Relaxed crystal structures

Na2GeSe3 (P21/c), relaxed in r2SCAN+rVV10:
{"group": "P2_1/c", "cell": {"a": 7.047, "b": 15.965, "c": 6.043, "beta": 113.96}, "sites": [["Na", "4e", 0.069, 0.1658, 0.0272], ["Na", "4e", 0.2777, 0.5251, 0.165], ["Ge", "4e", 0.4684, 0.1687, 0.6544], ["Se", "4e", 0.1169, 0.1466, 0.5511], ["Se", "4e", 0.3044, 0.5593, 0.6641], ["Se", "4e", 0.4491, 0.692, 0.1895]]}

NaLiSe (Pnma), relaxed in r2SCAN+rVV10:
{"group": "Pnma", "cell": {"a": 7.107, "b": 4.225, "c": 7.679}, "sites": [["Se", "4c", 0.2773, 0.25, 0.1073], ["Li", "4c", 0.1433, 0.25, 0.4283], ["Na", "4c", 0.5145, 0.25, 0.6836]]}

Na2CdSe2 (Ibam), relaxed in PBEsol:
{"group": "Ibam", "cell": {"a": 7.099, "b": 11.372, "c": 6.393}, "sites": [["Cd", "4a", 0, 0, 0.25], ["Se", "8j", 0.2321, 0.1186, 0], ["Na", "8j", 0.1433, 0.3642, 0]]}

Na2Se (I41/acd), relaxed in r2SCAN+rVV10:
{"group": "I4_1/acd", "origin": 1, "cell": {"a": 7.559, "c": 10.229}, "sites": [["Se", "8a", 0, 0, 0], ["Na", "16f", 0.1422, 0.1422, 0.25]]}

Na2Se (Cmce), relaxed in r2SCAN+rVV10:
{"group": "Cmce", "cell": {"a": 5.081, "b": 7.526, "c": 7.659}, "sites": [["Se", "4a", 0, 0, 0], ["Na", "8f", 0, 0.3515, 0.1364]]}

Na5InSe4 (I222), relaxed in r2SCAN+rVV10:
{"group": "I222", "cell": {"a": 7.214, "b": 11.054, "c": 6.849}, "sites": [["In", "2a", 0, 0, 0], ["Na", "2c", 0, 0, 0.5], ["Se", "8k", 0.2317, 0.117, 0.2206], ["Na", "8k", 0.1313, 0.3612, 0.2883]]}

Na5LaSe4 (I222), relaxed in r2SCAN+rVV10:
{"group": "I222", "cell": {"a": 7.694, "b": 10.689, "c": 7.134}, "sites": [["La", "2a", 0, 0, 0], ["Na", "2c", 0, 0, 0.5], ["Se", "8k", 0.2463, 0.1149, 0.2483], ["Na", "8k", 0.1141, 0.3602, 0.2431]]}

Na2CdSe2 (I-42d), relaxed in r2SCAN+rVV10:
{"group": "I-42d", "cell": {"a": 6.727, "c": 11.262}, "sites": [["Cd", "4a", 0, 0, 0], ["Se", "8d", 0.2231, 0.25, 0.125], ["Na", "8d", 0.6431, 0.25, 0.125]]}

Na5TlSe4 (I222), relaxed in r2SCAN+rVV10:
{"group": "I222", "cell": {"a": 7.316, "b": 11.073, "c": 6.762}, "sites": [["Tl", "2a", 0, 0, 0], ["Na", "2c", 0, 0, 0.5], ["Se", "8k", 0.2379, 0.1188, 0.2282], ["Na", "8k", 0.1336, 0.363, 0.2863]]}

Na2CdSe2 (P212121), relaxed in r2SCAN+rVV10:
{"group": "P2_12_12_1", "cell": {"a": 6.867, "b": 6.994, "c": 10.732}, "sites": [["Na", "4a", 0.1161, 0.0679, 0.2454], ["Na", "4a", 0.1592, 0.3675, -0.018], ["Cd", "4a", 0.0175, 0.2741, 0.6231], ["Se", "4a", 0.2171, 0.5407, 0.7404], ["Se", "4a", 0.2434, 0.0309, 0.5013]]}

Na5LaSe4 (I-42d), relaxed in r2SCAN+rVV10:
{"group": "I-42d", "cell": {"a": 10.459, "c": 9.029}, "sites": [["La", "4a", 0, 0, 0], ["Na", "4b", 0, 0, 0.5], ["Na", "8d", 0.2516, 0.25, 0.125], ["Na", "8d", 0.5615, 0.25, 0.125], ["Se", "16e", 0.2755, -0.034, 0.0869]]}

Na2CdSe2 (Cc), relaxed in r2SCAN+rVV10:
{"group": "Cc", "cell": {"a": 9.689, "b": 9.693, "c": 7.179, "beta": 130.37}, "sites": [["Na", "4a", 0, 0.0278, 0], ["Na", "4a", 0.1165, 0.3457, 0.5003], ["Cd", "4a", 0.3994, 0.136, 0.2554], ["Se", "4a", 0.2542, 0.3672, 0.0021], ["Se", "4a", 0.2847, 0.1036, 0.5057]]}

Na2CaSe2 (Ima2), relaxed in r2SCAN+rVV10:
{"group": "Ima2", "cell": {"a": 5.981, "b": 11.383, "c": 7.609}, "sites": [["Na", "4a", 0, 0, 0], ["Na", "4b", 0.25, 0.1458, 0.3378], ["Ca", "4b", 0.25, 0.6361, 0.1262], ["Se", "4b", 0.25, 0.1124, 0.7202], ["Se", "4b", 0.25, 0.6268, 0.7526]]}

Na2CdSe2 (Cc), relaxed in r2SCAN:
{"group": "Cc", "cell": {"a": 9.77, "b": 9.774, "c": 7.212, "beta": 130.59}, "sites": [["Na", "4a", 0, 0.0239, 0], ["Na", "4a", 0.1182, 0.3461, 0.4992], ["Cd", "4a", 0.3982, 0.1362, 0.2549], ["Se", "4a", 0.2524, 0.3667, 0.0023], ["Se", "4a", 0.284, 0.1026, 0.5049]]}

Na2CdSe2 (P2/m), relaxed in r2SCAN+rVV10:
{"group": "P2/m", "cell": {"a": 8.012, "b": 4.436, "c": 6.997, "beta": 88.83}, "sites": [["Na", "1a", 0, 0, 0], ["Na", "1e", 0.5, 0.5, 0], ["Cd", "2m", 0.3331, 0, 0.6388], ["Na", "2n", 0.8387, 0.5, 0.652], ["Se", "2m", 0.351, 0, 0.2495], ["Se", "2n", 0.8242, 0.5, 0.2316]]}

Na2CdSe2 (P-4m2), relaxed in r2SCAN+rVV10:
{"group": "P-4m2", "cell": {"a": 4.115, "c": 7.128}, "sites": [["Cd", "1a", 0, 0, 0], ["Se", "2g", 0, 0.5, 0.2412], ["Na", "2g", 0, 0.5, 0.6531]]}
